Relaxed structures from a DFT study of Ta on Rh's site at the 1/2⟨110⟩ edge dislocation in Rh (Fm-3m)

They can include metastable forms and reference structures, such as a clean host or a free molecule. Learned potentials proposed many of the starting structures, and made any amorphous part.

The defect in the dipole's cell (Rh743Ta), relaxed in PBEsol with the first 504 atoms held:
744
Lattice="41.6992 0 0 0.0692 26.1953 2.3156 0 0 9.2623" pbc="T T T"
Rh 36.153 1.019 0.745
Rh 14 1.176 0.719
Rh 38.925 1.153 0.724
Rh 0.006 1.285 0.7
Rh 11.214 1.309 0.691
Rh 2.791 1.379 0.671
Rh 5.601 1.407 0.656
Rh 8.422 1.389 0.664
Rh 22.491 7.32 0.716
Rh 25.157 7.276 0.715
Rh 27.825 7.275 0.715
Rh 30.493 7.317 0.715
Rh 19.832 7.403 0.717
Rh 33.156 7.396 0.716
Rh 17.188 7.516 0.725
Rh 35.806 7.503 0.72
Rh 38.43 7.634 0.739
Rh 27.861 0.737 0.801
Rh 30.628 0.792 0.788
Rh 33.389 0.894 0.767
Rh 14.578 7.658 0.751
Rh 12.017 7.824 0.811
Rh 41.007 7.792 0.788
Rh 1.848 7.905 0.868
Rh 4.384 7.889 0.949
Rh 9.481 7.899 0.9
Rh 6.939 7.875 0.963
Rh 7.033 3.547 1.344
Rh 12.718 3.399 1.441
Rh 1.308 3.503 1.411
Rh 9.903 3.521 1.391
Rh 4.162 3.551 1.354
Rh 23.738 2.932 1.529
Rh 26.478 2.904 1.532
Rh 29.216 2.93 1.529
Rh 20.998 3.008 1.517
Rh 31.953 3.004 1.519
Rh 18.252 3.119 1.499
Rh 34.696 3.109 1.502
Rh 37.447 3.234 1.481
Rh 15.493 3.253 1.474
Rh 40.213 3.371 1.452
Rh 29.138 9.481 1.477
Rh 31.776 9.541 1.483
Rh 34.407 9.638 1.492
Rh 37.022 9.764 1.509
Rh 13.395 9.936 1.548
Rh 39.62 9.91 1.537
Rh 34.248 16.243 1.51
Rh 36.844 16.389 1.54
Rh 0.509 10.043 1.577
Rh 3.093 10.103 1.615
Rh 5.663 10.103 1.632
Rh 8.229 10.099 1.623
Rh 10.809 10.058 1.59
Rh 39.457 16.518 1.558
Rh 0.388 16.619 1.567
Rh 3.026 16.684 1.574
Rh 5.665 16.708 1.577
Rh 8.304 16.691 1.575
Rh 5.607 5.671 1.94
Rh 2.731 5.662 2.002
Rh 8.459 5.662 1.965
Rh 11.401 5.601 2.108
Rh 16.992 5.339 2.244
Rh 35.967 5.327 2.25
Rh 14.24 5.472 2.208
Rh 38.702 5.452 2.223
Rh 41.498 5.583 2.156
Rh 30.432 11.698 2.241
Rh 7.062 25.436 2.25
Rh 22.426 5.138 2.272
Rh 25.132 5.09 2.277
Rh 27.836 5.09 2.277
Rh 30.541 5.136 2.273
Rh 19.714 5.225 2.262
Rh 33.25 5.219 2.264
Rh 33.052 11.78 2.257
Rh 35.662 11.901 2.276
Rh 38.263 12.043 2.299
Rh 12.157 12.201 2.336
Rh 40.862 12.181 2.328
Rh 32.866 18.359 2.256
Rh 35.438 18.519 2.309
Rh 38.056 18.652 2.33
Rh 1.667 18.846 2.336
Rh 40.704 18.763 2.335
Rh 4.334 18.893 2.336
Rh 7.002 18.897 2.336
Rh 9.669 18.858 2.336
Rh 34.92 25 2.33
Rh 37.693 25.135 2.309
Rh 12.598 25.284 2.283
Rh 40.458 25.262 2.287
Rh 1.52 25.368 2.266
Rh 4.286 25.429 2.251
Rh 9.834 25.385 2.261
Rh 1.765 12.274 2.36
Rh 4.365 12.309 2.383
Rh 6.959 12.308 2.386
Rh 9.555 12.281 2.368
Rh 32.139 24.871 2.355
Rh 15.391 1.105 3.046
Rh 37.538 1.086 3.05
Rh 12.607 1.247 3.021
Rh 40.314 1.221 3.028
Rh 1.398 1.339 3
Rh 4.191 1.401 2.976
Rh 7.014 1.404 2.972
Rh 9.82 1.358 2.991
Rh 23.824 7.293 3.031
Rh 26.491 7.27 3.03
Rh 29.16 7.291 3.031
Rh 21.16 7.357 3.032
Rh 31.826 7.352 3.031
Rh 34.484 7.447 3.033
Rh 18.507 7.456 3.035
Rh 15.878 7.583 3.05
Rh 37.122 7.566 3.042
Rh 31.704 13.924 3.019
Rh 34.305 14.039 3.05
Rh 29.246 0.758 3.112
Rh 32.009 0.839 3.093
Rh 34.77 0.955 3.071
Rh 13.291 7.742 3.093
Rh 39.725 7.71 3.074
Rh 0.58 7.864 3.14
Rh 36.904 14.182 3.078
Rh 39.507 14.319 3.099
Rh 0.423 14.427 3.116
Rh 10.9 14.44 3.12
Rh 3.044 14.491 3.131
Rh 5.663 14.512 3.139
Rh 8.281 14.496 3.134
Rh 36.52 20.767 3.131
Rh 39.245 20.887 3.111
Rh 0.26 20.987 3.099
Rh 2.967 21.057 3.092
Rh 5.671 21.086 3.089
Rh 8.376 21.067 3.091
Rh 3.115 7.908 3.229
Rh 10.748 7.88 3.169
Rh 33.753 20.635 3.176
Rh 5.66 7.875 3.282
Rh 8.213 7.888 3.255
Rh 2.727 3.541 3.696
Rh 5.598 3.55 3.658
Rh 8.47 3.543 3.677
Rh 11.318 3.47 3.736
Rh 25.108 2.911 3.847
Rh 27.847 2.91 3.847
Rh 22.369 2.965 3.84
Rh 30.584 2.962 3.841
Rh 19.627 3.06 3.824
Rh 33.324 3.054 3.827
Rh 16.875 3.184 3.803
Rh 36.07 3.17 3.808
Rh 14.108 3.325 3.774
Rh 38.828 3.302 3.783
Rh 41.604 3.441 3.75
Rh 27.818 9.467 3.79
Rh 30.457 9.506 3.795
Rh 33.093 9.586 3.803
Rh 35.717 9.698 3.815
Rh 38.323 9.835 3.837
Rh 14.689 9.859 3.846
Rh 32.954 16.171 3.806
Rh 35.545 16.317 3.842
Rh 1.567 23.199 3.843
Rh 9.782 23.215 3.841
Rh 4.304 23.256 3.836
Rh 7.043 23.263 3.835
Rh 12.102 10.006 3.884
Rh 40.914 9.983 3.872
Rh 1.802 10.084 3.913
Rh 4.38 10.106 3.942
Rh 6.945 10.101 3.946
Rh 9.517 10.087 3.924
Rh 38.149 16.457 3.866
Rh 40.77 16.573 3.879
Rh 1.706 16.656 3.886
Rh 4.346 16.701 3.892
Rh 6.985 16.704 3.892
Rh 9.623 16.667 3.887
Rh 32.239 22.713 3.938
Rh 35.018 22.852 3.903
Rh 37.778 22.985 3.877
Rh 40.526 23.104 3.858
Rh 9.921 5.642 4.338
Rh 4.181 5.672 4.271
Rh 7.027 5.668 4.258
Rh 1.252 5.631 4.398
Rh 15.623 5.404 4.545
Rh 12.839 5.542 4.488
Rh 40.089 5.519 4.515
Rh 23.779 5.109 4.591
Rh 26.484 5.084 4.593
Rh 29.188 5.107 4.591
Rh 21.071 5.178 4.583
Rh 31.895 5.173 4.585
Rh 18.355 5.279 4.57
Rh 34.607 5.27 4.573
Rh 37.33 5.388 4.554
Rh 31.743 11.733 4.564
Rh 34.359 11.836 4.581
Rh 36.964 11.971 4.602
Rh 39.562 12.115 4.629
Rh 34.145 18.441 4.602
Rh 36.742 18.589 4.638
Rh 39.378 18.711 4.65
Rh 36.308 25.068 4.635
Rh 39.076 25.2 4.614
Rh 0.14 25.319 4.592
Rh 11.216 25.34 4.587
Rh 2.901 25.405 4.573
Rh 5.673 25.44 4.565
Rh 8.449 25.417 4.569
Rh 0.464 12.235 4.659
Rh 10.856 12.248 4.668
Rh 3.066 12.298 4.689
Rh 5.662 12.311 4.703
Rh 8.256 12.3 4.695
Rh 0.334 18.808 4.651
Rh 3 18.874 4.652
Rh 5.669 18.9 4.652
Rh 8.336 18.883 4.652
Rh 30.748 24.82 4.686
Rh 33.53 24.933 4.658
Rh 0.006 1.285 5.331
Rh 11.214 1.309 5.322
Rh 2.791 1.379 5.302
Rh 5.601 1.407 5.287
Rh 8.422 1.389 5.295
Rh 22.491 7.32 5.347
Rh 25.157 7.276 5.346
Rh 27.825 7.275 5.346
Rh 30.493 7.317 5.347
Rh 19.832 7.403 5.348
Rh 33.156 7.396 5.347
Rh 27.861 0.737 5.432
Rh 30.628 0.792 5.419
Rh 33.389 0.894 5.398
Rh 36.153 1.019 5.376
Rh 14 1.176 5.35
Rh 38.925 1.153 5.355
Rh 17.188 7.516 5.356
Rh 35.806 7.503 5.351
Rh 38.43 7.634 5.37
Rh 14.578 7.658 5.382
Rh 12.017 7.824 5.443
Rh 41.007 7.792 5.419
Rh 33.005 13.975 5.351
Rh 35.604 14.11 5.38
Rh 38.204 14.253 5.405
Rh 40.813 14.378 5.423
Rh 1.733 14.465 5.44
Rh 9.59 14.474 5.443
Rh 37.885 20.829 5.435
Rh 40.603 20.94 5.42
Rh 1.614 21.026 5.41
Rh 9.729 21.04 5.409
Rh 4.32 21.077 5.406
Rh 7.023 21.083 5.405
Rh 1.848 7.905 5.5
Rh 9.481 7.899 5.531
Rh 4.354 14.506 5.452
Rh 6.972 14.509 5.454
Rh 32.336 20.574 5.542
Rh 35.145 20.702 5.464
Rh 4.384 7.889 5.58
Rh 6.939 7.875 5.594
Rh 1.308 3.503 6.042
Rh 7.033 3.547 5.975
Rh 9.903 3.521 6.022
Rh 4.162 3.551 5.985
Rh 20.998 3.008 6.148
Rh 18.252 3.119 6.13
Rh 34.696 3.109 6.133
Rh 37.447 3.234 6.112
Rh 15.493 3.252 6.105
Rh 12.718 3.399 6.072
Rh 40.213 3.371 6.083
Rh 29.138 9.481 6.108
Rh 31.776 9.541 6.114
Rh 34.407 9.638 6.123
Rh 37.022 9.764 6.14
Rh 34.248 16.243 6.141
Rh 5.673 23.266 6.15
Rh 23.738 2.932 6.16
Rh 26.478 2.904 6.163
Rh 29.216 2.93 6.161
Rh 31.953 3.004 6.15
Rh 13.395 9.936 6.179
Rh 39.62 9.91 6.169
Rh 0.509 10.043 6.208
Rh 3.093 10.103 6.246
Rh 10.809 10.058 6.221
Rh 36.844 16.389 6.171
Rh 39.457 16.518 6.189
Rh 0.388 16.619 6.198
Rh 3.026 16.684 6.205
Rh 5.665 16.708 6.208
Rh 8.304 16.691 6.206
Rh 33.633 22.782 6.235
Rh 36.4 22.92 6.205
Rh 39.153 23.047 6.183
Rh 0.198 23.155 6.166
Rh 2.935 23.233 6.154
Rh 8.413 23.245 6.153
Rh 11.152 23.174 6.163
Rh 5.663 10.103 6.263
Rh 8.229 10.099 6.254
Rh 2.731 5.662 6.633
Rh 5.607 5.671 6.571
Rh 8.459 5.662 6.597
Rh 11.401 5.601 6.739
Rh 14.24 5.472 6.839
Rh 41.498 5.583 6.787
Rh 22.426 5.138 6.903
Rh 25.132 5.09 6.908
Rh 27.836 5.09 6.908
Rh 30.541 5.136 6.904
Rh 19.714 5.225 6.893
Rh 33.25 5.219 6.895
Rh 16.992 5.339 6.875
Rh 35.967 5.327 6.881
Rh 38.702 5.452 6.854
Rh 30.432 11.698 6.872
Rh 33.052 11.78 6.888
Rh 35.662 11.901 6.907
Rh 38.263 12.043 6.93
Rh 32.866 18.359 6.887
Rh 35.438 18.519 6.94
Rh 37.693 25.135 6.94
Rh 12.598 25.284 6.914
Rh 40.458 25.262 6.919
Rh 1.52 25.368 6.897
Rh 4.286 25.429 6.883
Rh 7.062 25.436 6.881
Rh 9.834 25.385 6.892
Rh 12.157 12.201 6.967
Rh 40.862 12.181 6.959
Rh 1.765 12.274 6.991
Rh 4.365 12.309 7.014
Rh 6.959 12.308 7.017
Rh 9.555 12.281 6.999
Rh 38.056 18.652 6.961
Rh 1.667 18.846 6.967
Rh 40.704 18.763 6.967
Rh 4.334 18.893 6.967
Rh 7.002 18.897 6.967
Rh 9.669 18.858 6.967
Rh 32.139 24.871 6.986
Rh 34.92 25 6.961
Rh 1.398 1.339 7.631
Rh 4.191 1.401 7.607
Rh 7.014 1.404 7.603
Rh 9.82 1.358 7.622
Rh 31.704 13.924 7.65
Rh 29.246 0.758 7.742
Rh 32.009 0.839 7.724
Rh 34.77 0.955 7.702
Rh 15.391 1.105 7.677
Rh 37.538 1.086 7.681
Rh 12.607 1.247 7.652
Rh 40.314 1.221 7.659
Rh 23.824 7.293 7.662
Rh 26.491 7.27 7.661
Rh 29.16 7.291 7.662
Rh 21.16 7.357 7.663
Rh 31.826 7.352 7.662
Rh 34.484 7.447 7.663
Rh 18.507 7.456 7.666
Rh 15.878 7.583 7.681
Rh 37.122 7.566 7.673
Rh 13.291 7.742 7.723
Rh 39.725 7.71 7.705
Rh 34.305 14.039 7.682
Rh 36.904 14.182 7.709
Rh 39.507 14.319 7.73
Rh 0.423 14.427 7.747
Rh 39.245 20.887 7.742
Rh 0.26 20.987 7.73
Rh 2.967 21.057 7.723
Rh 5.671 21.086 7.721
Rh 8.376 21.067 7.722
Rh 0.58 7.864 7.771
Rh 10.748 7.88 7.8
Rh 10.9 14.44 7.751
Rh 3.044 14.491 7.762
Rh 5.663 14.512 7.77
Rh 8.281 14.496 7.765
Rh 33.753 20.635 7.808
Rh 36.52 20.767 7.763
Rh 3.115 7.909 7.86
Rh 5.66 7.875 7.913
Rh 8.213 7.888 7.885
Rh 2.727 3.541 8.327
Rh 5.598 3.55 8.288
Rh 8.47 3.543 8.308
Rh 16.874 3.183 8.434
Rh 36.07 3.17 8.439
Rh 14.108 3.325 8.405
Rh 38.828 3.302 8.414
Rh 41.604 3.441 8.381
Rh 11.318 3.469 8.366
Rh 27.818 9.467 8.421
Rh 30.457 9.506 8.426
Rh 33.093 9.586 8.434
Rh 35.717 9.698 8.446
Rh 32.954 16.171 8.437
Rh 25.108 2.911 8.478
Rh 27.847 2.91 8.478
Rh 22.369 2.965 8.471
Rh 30.584 2.962 8.472
Rh 19.627 3.06 8.455
Rh 33.324 3.054 8.457
Rh 38.323 9.835 8.468
Rh 14.689 9.859 8.477
Rh 12.102 10.006 8.515
Rh 40.914 9.983 8.503
Rh 1.802 10.084 8.544
Rh 35.545 16.317 8.473
Rh 38.149 16.457 8.497
Rh 40.77 16.573 8.51
Rh 1.706 16.656 8.517
Rh 4.346 16.701 8.523
Rh 6.985 16.704 8.523
Rh 9.623 16.667 8.518
Rh 35.018 22.852 8.534
Rh 37.778 22.985 8.508
Rh 40.526 23.104 8.489
Rh 1.567 23.199 8.474
Rh 9.782 23.215 8.472
Rh 4.304 23.256 8.467
Rh 7.043 23.263 8.466
Rh 4.38 10.106 8.573
Rh 6.945 10.101 8.577
Rh 9.517 10.087 8.555
Rh 32.239 22.713 8.569
Rh 4.181 5.672 8.902
Rh 7.027 5.668 8.889
Rh 1.251 5.631 9.029
Rh 9.921 5.642 8.969
Rh 12.839 5.542 9.119
Rh 40.089 5.519 9.145
Rh 23.779 5.109 9.221
Rh 26.484 5.084 9.224
Rh 29.188 5.107 9.222
Rh 21.071 5.178 9.214
Rh 31.895 5.173 9.216
Rh 18.355 5.279 9.201
Rh 34.607 5.27 9.204
Rh 15.623 5.404 9.176
Rh 37.33 5.388 9.185
Rh 31.743 11.733 9.195
Rh 34.359 11.836 9.212
Rh 36.964 11.971 9.233
Rh 34.145 18.441 9.233
Rh 39.076 25.2 9.245
Rh 0.14 25.319 9.223
Rh 11.216 25.34 9.218
Rh 2.901 25.405 9.204
Rh 5.673 25.44 9.196
Rh 8.449 25.417 9.2
Rh 39.562 12.115 9.259
Rh 0.464 12.235 9.29
Rh 10.856 12.248 9.299
Rh 3.066 12.298 9.32
Rh 5.662 12.311 9.334
Rh 8.256 12.3 9.326
Rh 36.742 18.589 9.269
Rh 39.378 18.711 9.28
Rh 0.334 18.808 9.282
Rh 3 18.874 9.282
Rh 5.669 18.9 9.283
Rh 8.336 18.883 9.282
Rh 30.748 24.82 9.317
Rh 33.53 24.933 9.288
Rh 36.308 25.068 9.266
Rh 33.005 13.975 9.982
Rh 35.604 14.11 10.011
Rh 38.204 14.253 10.035
Rh 1.614 21.026 10.041
Rh 9.729 21.04 10.04
Rh 4.32 21.078 10.036
Rh 7.023 21.083 10.036
Rh 40.813 14.378 10.054
Rh 1.733 14.465 10.071
Rh 4.354 14.506 10.083
Rh 6.972 14.509 10.085
Rh 9.59 14.474 10.074
Rh 35.145 20.702 10.095
Rh 37.885 20.829 10.066
Rh 40.603 20.94 10.051
Rh 32.336 20.574 10.173
Rh 36.4 22.92 10.836
Rh 39.153 23.047 10.813
Rh 0.198 23.155 10.796
Rh 2.935 23.233 10.785
Rh 8.413 23.245 10.784
Rh 11.152 23.174 10.794
Rh 5.673 23.266 10.781
Rh 33.633 22.782 10.866
Rh 16.781 1.032 0.743
Rh 25.088 0.742 0.803
Rh 22.315 0.796 0.79
Rh 19.549 0.902 0.767
Rh 23.937 16.078 1.425
Rh 29.079 16.065 1.431
Rh 21.224 9.547 1.483
Rh 23.86 9.483 1.477
Rh 26.498 9.463 1.474
Rh 18.597 9.646 1.495
Rh 15.987 9.781 1.515
Rh 21.356 16.138 1.456
Rh 31.661 16.115 1.468
Rh 18.771 16.247 1.506
Rh 16.176 16.405 1.535
Rh 13.565 16.534 1.556
Rh 10.939 16.633 1.567
Rh 25.237 18.301 2.087
Rh 27.794 18.285 2.096
Rh 22.576 11.702 2.24
Rh 25.194 11.665 2.228
Rh 27.812 11.662 2.229
Rh 22.694 18.268 2.159
Rh 30.331 18.261 2.171
Rh 19.957 11.784 2.257
Rh 17.35 11.913 2.277
Rh 14.753 12.063 2.304
Rh 20.136 18.36 2.261
Rh 17.578 18.529 2.306
Rh 14.965 18.669 2.331
Rh 12.325 18.78 2.335
Rh 18.145 25.013 2.332
Rh 15.367 25.154 2.307
Rh 23.732 24.797 2.387
Rh 26.547 24.769 2.398
Rh 29.356 24.785 2.384
Rh 20.935 24.877 2.358
Rh 21.31 13.914 3.028
Rh 23.909 13.878 2.987
Rh 26.506 13.861 2.976
Rh 29.102 13.869 2.989
Rh 18.712 14.047 3.048
Rh 26.476 0.733 3.119
Rh 20.932 0.845 3.094
Rh 23.7 0.764 3.112
Rh 18.166 0.964 3.071
Rh 16.114 14.196 3.076
Rh 13.513 14.337 3.1
Rh 16.529 20.782 3.141
Rh 13.797 20.906 3.113
Rh 11.083 21.005 3.098
Rh 19.305 20.645 3.198
Rh 22.226 20.54 3.333
Rh 30.873 20.53 3.306
Rh 25.122 20.509 3.418
Rh 27.959 20.499 3.415
Rh 25.226 16.072 3.732
Rh 27.793 16.065 3.735
Rh 22.541 9.509 3.795
Rh 25.179 9.468 3.789
Rh 19.909 9.591 3.804
Rh 17.289 9.711 3.819
Rh 22.65 16.09 3.761
Rh 30.369 16.079 3.763
Rh 20.064 16.177 3.803
Rh 17.474 16.326 3.837
Rh 14.872 16.472 3.864
Rh 12.254 16.588 3.878
Rh 20.824 22.716 3.94
Rh 18.035 22.865 3.912
Rh 15.273 23.003 3.879
Rh 12.523 23.125 3.856
Rh 23.678 22.641 4
Rh 26.545 22.625 4.027
Rh 29.41 22.626 3.994
Rh 23.976 18.288 4.428
Rh 26.52 18.298 4.394
Rh 29.065 18.265 4.441
Rh 23.886 11.678 4.548
Rh 26.503 11.659 4.542
Rh 29.122 11.675 4.549
Rh 21.419 18.301 4.515
Rh 31.598 18.293 4.531
Rh 21.266 11.738 4.564
Rh 18.652 11.844 4.582
Rh 16.05 11.985 4.604
Rh 13.455 12.137 4.635
Rh 18.851 18.445 4.596
Rh 16.274 18.601 4.637
Rh 13.648 18.728 4.648
Rh 16.754 25.084 4.637
Rh 13.981 25.222 4.611
Rh 10.997 18.823 4.651
Rh 22.328 24.826 4.688
Rh 25.134 24.775 4.71
Rh 27.955 24.769 4.709
Rh 19.541 24.939 4.661
Rh 22.611 13.895 5.321
Rh 25.21 13.866 5.294
Rh 27.803 13.861 5.296
Rh 30.403 13.889 5.318
Rh 25.087 0.742 5.432
Rh 22.315 0.798 5.42
Rh 19.55 0.901 5.398
Rh 16.78 1.033 5.374
Rh 20.007 13.981 5.353
Rh 17.41 14.119 5.377
Rh 14.813 14.269 5.405
Rh 12.206 14.394 5.425
Rh 15.16 20.847 5.44
Rh 12.439 20.959 5.42
Rh 17.913 20.714 5.481
Rh 20.756 20.581 5.571
Rh 23.682 20.519 5.701
Rh 26.535 20.502 5.742
Rh 29.399 20.505 5.695
Rh 26.509 16.07 6.048
Rh 21.224 9.547 6.114
Rh 23.86 9.482 6.107
Rh 26.497 9.465 6.105
Rh 18.596 9.646 6.126
Rh 15.988 9.784 6.147
Rh 21.359 16.123 6.093
Rh 23.942 16.071 6.06
Rh 29.079 16.065 6.061
Rh 31.662 16.115 6.099
Rh 18.766 16.24 6.138
Rh 16.176 16.402 6.17
Rh 13.565 16.534 6.187
Rh 10.938 16.633 6.198
Rh 19.437 22.783 6.244
Rh 16.655 22.933 6.209
Rh 13.898 23.067 6.183
Rh 25.108 22.631 6.335
Rh 27.977 22.621 6.333
Rh 22.24 22.683 6.273
Rh 30.834 22.656 6.278
Rh 25.235 18.294 6.716
Rh 27.795 18.287 6.722
Rh 22.694 18.276 6.768
Rh 30.331 18.261 6.801
Rh 22.575 11.7 6.872
Rh 25.194 11.665 6.86
Rh 27.813 11.662 6.86
Rh 19.959 11.782 6.889
Rh 17.349 11.911 6.909
Rh 14.752 12.062 6.935
Rh 20.152 18.342 6.864
Rh 17.585 18.527 6.935
Rh 15.368 25.153 6.939
Rh 14.967 18.668 6.957
Rh 12.326 18.78 6.965
Rh 23.728 24.795 7.018
Rh 26.544 24.768 7.027
Rh 29.356 24.785 7.015
Rh 20.933 24.879 6.991
Rh 18.148 25.009 6.962
Rh 21.31 13.938 7.65
Rh 23.919 13.858 7.616
Rh 26.509 13.859 7.608
Rh 29.103 13.868 7.62
Rh 20.933 0.844 7.726
Rh 23.7 0.764 7.744
Rh 18.166 0.966 7.701
Rh 18.699 14.018 7.673
Rh 16.111 14.196 7.708
Rh 13.511 14.336 7.731
Rh 13.799 20.906 7.744
Rh 11.084 21.004 7.729
Rh 26.477 0.735 7.75
Rh 19.325 20.636 7.83
Rh 16.533 20.779 7.773
Rh 30.876 20.53 7.935
Rh 27.958 20.501 8.045
Rh 22.279 20.563 7.955
Rh 25.119 20.508 8.052
Rh 22.541 9.511 8.427
Rh 25.179 9.468 8.421
Rh 19.909 9.592 8.436
Rh 22.644 16.103 8.388
Rh 25.226 16.069 8.362
Rh 27.794 16.063 8.365
Rh 30.369 16.079 8.394
Rh 20.062 16.171 8.433
Rh 17.289 9.709 8.451
Rh 17.472 16.322 8.467
Rh 14.871 16.47 8.494
Rh 12.253 16.588 8.509
Rh 18.045 22.857 8.538
Rh 15.275 23.002 8.51
Rh 12.524 23.124 8.488
Rh 29.412 22.625 8.624
Rh 20.837 22.716 8.58
Rh 23.695 22.655 8.643
Rh 26.542 22.627 8.656
Rh 26.532 18.299 9.026
Rh 23.964 18.278 9.061
Rh 29.061 18.265 9.072
Ta 21.409 18.382 9.144
Rh 21.266 11.746 9.196
Rh 23.885 11.677 9.181
Rh 26.503 11.658 9.174
Rh 29.122 11.675 9.181
Rh 18.652 11.841 9.216
Rh 16.05 11.986 9.237
Rh 31.595 18.292 9.162
Rh 18.863 18.428 9.239
Rh 13.982 25.221 9.242
Rh 13.455 12.137 9.266
Rh 16.258 18.603 9.267
Rh 13.651 18.728 9.28
Rh 11.002 18.823 9.282
Rh 22.33 24.829 9.321
Rh 25.14 24.782 9.343
Rh 27.955 24.769 9.339
Rh 19.542 24.941 9.289
Rh 16.757 25.082 9.264
Rh 22.611 13.901 9.948
Rh 25.208 13.867 9.925
Rh 27.803 13.861 9.927
Rh 30.403 13.889 9.949
Rh 20.011 13.986 9.98
Rh 17.414 14.121 10.008
Rh 14.815 14.27 10.036
Rh 12.207 14.394 10.057
Rh 17.909 20.714 10.108
Rh 15.16 20.849 10.072
Rh 12.44 20.959 10.051
Rh 20.769 20.613 10.242
Rh 23.681 20.522 10.341
Rh 29.403 20.505 10.324
Rh 26.54 20.502 10.371
Rh 26.509 16.072 10.675
Rh 16.652 22.935 10.839
Rh 13.897 23.067 10.814
Rh 22.261 22.678 10.922
Rh 30.834 22.656 10.91
Rh 19.404 22.811 10.875
Rh 25.118 22.633 10.971
Rh 27.977 22.621 10.963
